Relaxed structures: Pm-3m YPt3(100) on Fm-3m TiC(100)

5 cells of YPt3(100) on 9 of TiC(100), with [02-1] along [011]; the film is strained by +0.4% and +0.4% in the plane and −0.4% along its normal. The learned potential PET-MAD placed the film on the substrate, for up to three pairs of terminations. DFT then relaxed up to 6 Å on each side of the interface, with the rest of the substrate held and the rest of the film rigid, and the same atoms of each slab alone.

The strained slab of Pm-3m YPt3(100) alone (45 Pt and 15 Y atoms), relaxed in r2SCAN+rVV10:
60
Lattice="9.1767 0 0 0 9.1767 0 0 0 24" pbc="T T F"
Pt 0.776 6.888 6.738
Pt 1.81 1.717 6.764
Pt 8.229 2.104 6.845
Pt 6.063 3.747 6.806
Pt 0.688 4.25 6.793
Pt 4.725 6.181 6.796
Pt 2.877 8.339 6.813
Pt 7.526 5.949 6.865
Pt 3.359 3.891 6.986
Pt 7.957 8.663 7.084
Y 4.378 1.993 8.728
Y 2.466 5.883 8.827
Y 0.716 0.29 8.89
Y 6.051 7.608 8.862
Pt 7.066 1.159 9.048
Y 7.988 3.966 8.962
Pt 1.624 3.077 9.073
Pt 5.173 4.819 9.087
Pt 8.83 6.756 9.125
Pt 3.438 8.569 9.263
Pt 5.263 0.308 11.027
Pt 2.49 1.263 11.026
Pt 8.92 2.13 11.026
Pt 6.128 3.02 10.984
Pt 3.394 3.953 11.024
Pt 0.659 4.886 11.012
Pt 7.047 5.804 11.033
Pt 4.308 6.663 11.039
Pt 1.515 7.625 11.044
Pt 7.97 8.564 11.041
Pt 7.062 1.214 13.036
Pt 1.556 3.049 13.036
Pt 5.227 4.884 13.036
Pt 8.897 6.72 13.036
Pt 3.391 8.555 13.036
Y 0.638 0.295 13.057
Y 4.309 2.13 13.057
Y 7.98 3.966 13.057
Y 2.474 5.801 13.057
Y 6.144 7.636 13.057
Pt 5.227 0.298 15.11
Pt 2.473 1.215 15.111
Pt 8.898 2.133 15.11
Pt 6.144 3.051 15.111
Pt 3.392 3.969 15.11
Pt 0.638 4.886 15.111
Pt 7.063 5.804 15.11
Pt 4.308 6.721 15.111
Pt 1.557 7.639 15.11
Pt 7.979 8.557 15.111
Pt 7.06 1.216 16.984
Pt 1.554 3.051 16.984
Pt 5.225 4.887 16.984
Pt 8.896 6.722 16.984
Pt 3.389 8.557 16.984
Y 0.637 0.296 17.284
Y 4.307 2.132 17.284
Y 7.978 3.967 17.284
Y 2.472 5.803 17.284
Y 6.143 7.638 17.284

The interface (54 C, 45 Pt, 54 Ti and 15 Y atoms), relaxed in r2SCAN+rVV10:
168
Lattice="9.1767 0 0 0 9.1767 0 0 0 38.4" pbc="T T F"
C -0.001 0 7.553
C 3.058 0 7.553
C 6.117 0 7.553
C -0.001 3.059 7.553
C 3.058 3.059 7.553
C 6.117 3.059 7.553
C -0.001 6.118 7.553
C 3.058 6.118 7.553
C 6.117 6.118 7.553
Ti 1.528 1.53 7.654
Ti 4.587 1.53 7.654
Ti 7.646 1.53 7.654
Ti 1.528 4.589 7.654
Ti 4.587 4.589 7.654
Ti 7.646 4.589 7.654
Ti 1.528 7.648 7.654
Ti 4.587 7.648 7.654
Ti 7.646 7.648 7.654
Ti 3.058 0.002 9.743
Ti 6.117 0.002 9.743
Ti 9.176 0.002 9.743
C 1.528 1.529 9.726
C 4.587 1.529 9.726
C 7.645 1.529 9.726
Ti 3.058 3.061 9.743
Ti 6.117 3.061 9.743
Ti 9.176 3.061 9.743
C 1.528 4.588 9.726
C 4.587 4.588 9.726
C 7.645 4.588 9.726
Ti 3.058 6.12 9.743
Ti 6.117 6.12 9.743
Ti 9.176 6.12 9.743
C 1.528 7.647 9.726
C 4.587 7.647 9.726
C 7.645 7.647 9.726
C 0 -0.001 11.88
C 3.058 -0.001 11.88
C 6.117 -0.001 11.88
Ti 1.528 1.532 11.887
Ti 4.587 1.532 11.887
Ti 7.646 1.532 11.887
C 0 3.058 11.88
C 3.058 3.058 11.88
C 6.117 3.058 11.88
Ti 1.528 4.591 11.887
Ti 4.587 4.591 11.887
Ti 7.646 4.591 11.887
C 0 6.117 11.88
C 3.058 6.117 11.88
C 6.117 6.117 11.88
Ti 1.528 7.65 11.887
Ti 4.587 7.65 11.887
Ti 7.646 7.65 11.887
Ti 0.001 0.001 14.031
Ti 3.061 0.004 14.037
Ti -0.001 3.06 14.047
Ti 3.057 3.061 14.031
Ti 6.118 3.058 14.031
Ti 3.055 6.122 14.037
Ti 6.114 6.116 14.036
Ti 9.175 6.118 14.031
C 4.587 7.648 14.048
Ti 6.12 9.175 14.036
C 1.533 1.535 14.055
C 4.588 1.529 14.061
C 7.651 1.526 14.055
C 1.524 4.594 14.055
C 4.586 4.59 14.061
C 7.642 4.585 14.055
C 1.53 7.649 14.061
C 7.645 7.647 14.061
C 3.063 0.005 16.221
Ti 1.535 1.548 16.183
Ti 4.602 1.522 16.175
Ti 7.665 1.523 16.182
C 6.112 3.047 16.213
C -0.001 3.059 16.239
C 3.063 3.072 16.214
Ti 1.511 4.595 16.183
Ti 4.573 4.597 16.173
Ti 7.64 4.571 16.182
C 3.054 6.123 16.221
C 6.111 6.114 16.22
C 9.164 6.123 16.213
Ti 4.587 7.647 16.177
Ti 7.638 7.633 16.174
Ti 1.537 7.662 16.175
C 0.011 9.173 16.213
C 6.122 9.171 16.22
Ti 0.051 0.012 18.231
Ti 6.129 3.008 18.229
Ti 3.048 3.11 18.232
Ti 9.125 6.108 18.23
Ti 3.086 0.013 18.285
Ti 3.045 6.145 18.285
Ti 6.09 6.106 18.284
Ti 6.129 9.149 18.283
C 7.7 1.479 18.419
C 1.58 1.584 18.42
Ti 9.175 3.059 18.395
C 7.596 4.535 18.419
C 1.474 4.64 18.42
C 4.587 7.647 18.381
C 4.601 1.519 18.512
C 4.576 4.599 18.521
C 7.636 7.636 18.517
C 1.539 7.661 18.515
Pt 5.28 1.453 20.561
Pt 3.872 4.662 20.567
Pt 7.566 6.939 20.564
Pt 1.599 8.347 20.564
Y 8.073 0.562 20.835
Y 2.481 1.963 20.837
Y 6.67 4.151 20.835
Y 1.085 5.549 20.837
Y 4.582 7.646 20.823
Pt 9.165 3.057 21.636
Pt 3.721 0.296 22.829
Pt 4.578 3.055 22.784
Pt 5.435 5.815 22.832
Pt 2.751 6.787 22.829
Pt 9.168 7.645 22.784
Pt 6.409 8.501 22.831
Pt 0.978 0.968 22.884
Pt 7.077 2.066 22.881
Pt 2.078 4.045 22.884
Pt 8.176 5.146 22.881
Pt 9.167 3.056 24.807
Y 8.237 0.295 24.895
Pt 5.479 1.214 24.927
Y 2.751 2.127 24.894
Y 6.405 3.985 24.894
Pt 3.677 4.898 24.928
Y 0.919 5.818 24.894
Pt 7.325 6.743 24.927
Y 4.578 7.645 24.898
Pt 1.832 8.545 24.927
Pt 3.66 0.304 26.914
Pt 0.908 1.22 26.913
Pt 7.33 2.139 26.914
Pt 4.579 3.055 26.913
Pt 1.824 3.974 26.914
Pt 8.249 4.89 26.913
Pt 5.495 5.81 26.914
Pt 2.743 6.726 26.913
Pt 9.166 7.645 26.914
Pt 6.414 8.561 26.913
Pt 5.496 1.222 28.937
Pt 9.166 3.057 28.937
Pt 3.66 4.892 28.937
Pt 7.331 6.728 28.937
Pt 1.825 8.563 28.937
Y 8.251 0.304 28.957
Y 2.745 2.14 28.957
Y 6.416 3.975 28.957
Y 0.91 5.81 28.957
Y 4.58 7.646 28.957
Pt 3.663 0.304 30.899
Pt 0.911 1.22 30.898
Pt 7.333 2.14 30.899
Pt 4.582 3.055 30.898
Pt 1.827 3.975 30.899
Pt 8.252 4.891 30.898
Pt 5.498 5.81 30.899
Pt 2.747 6.726 30.898
Pt 9.169 7.646 30.899
Pt 6.417 8.562 30.898

The strained slab of Pm-3m YPt3(100) alone (45 Pt and 15 Y atoms), relaxed in r2SCAN+rVV10:
60
Lattice="9.1767 0 0 0 9.1767 0 0 0 24" pbc="T T F"
Y 8.24 0.299 6.938
Y 2.734 2.135 6.938
Y 6.404 3.97 6.938
Y 0.898 5.805 6.938
Y 4.569 7.641 6.939
Pt 5.487 1.217 7.201
Pt 9.158 3.053 7.201
Pt 3.651 4.888 7.201
Pt 7.322 6.723 7.201
Pt 1.816 8.559 7.201
Pt 3.652 0.299 9.077
Pt 0.898 1.217 9.077
Pt 7.322 2.135 9.077
Pt 4.569 3.052 9.077
Pt 1.816 3.97 9.077
Pt 8.24 4.888 9.077
Pt 5.487 5.805 9.077
Pt 2.734 6.723 9.077
Pt 9.158 7.641 9.077
Pt 6.405 8.558 9.077
Y 8.24 0.299 11.115
Pt 5.487 1.216 11.11
Y 2.734 2.135 11.115
Pt 9.158 3.052 11.11
Y 6.404 3.97 11.115
Pt 3.651 4.887 11.11
Y 0.898 5.805 11.115
Pt 7.322 6.722 11.11
Y 4.569 7.641 11.115
Pt 1.816 8.558 11.11
Pt 3.651 0.299 13.132
Pt 0.899 1.216 13.131
Pt 7.322 2.135 13.132
Pt 4.57 3.051 13.131
Pt 1.816 3.97 13.132
Pt 8.241 4.886 13.131
Pt 5.486 5.805 13.132
Pt 2.735 6.721 13.131
Pt 9.157 7.641 13.132
Pt 6.405 8.557 13.131
Y 8.242 0.3 15.175
Pt 5.487 1.217 15.155
Y 2.736 2.135 15.175
Pt 9.158 3.053 15.155
Y 6.407 3.971 15.175
Pt 3.652 4.888 15.155
Y 0.901 5.806 15.175
Pt 7.323 6.723 15.155
Y 4.572 7.642 15.175
Pt 1.817 8.559 15.155
Pt 3.654 0.3 17.117
Pt 0.902 1.216 17.116
Pt 7.325 2.135 17.117
Pt 4.573 3.051 17.116
Pt 1.819 3.971 17.117
Pt 8.244 4.887 17.116
Pt 5.489 5.806 17.117
Pt 2.738 6.722 17.116
Pt 9.16 7.641 17.117
Pt 6.408 8.557 17.116
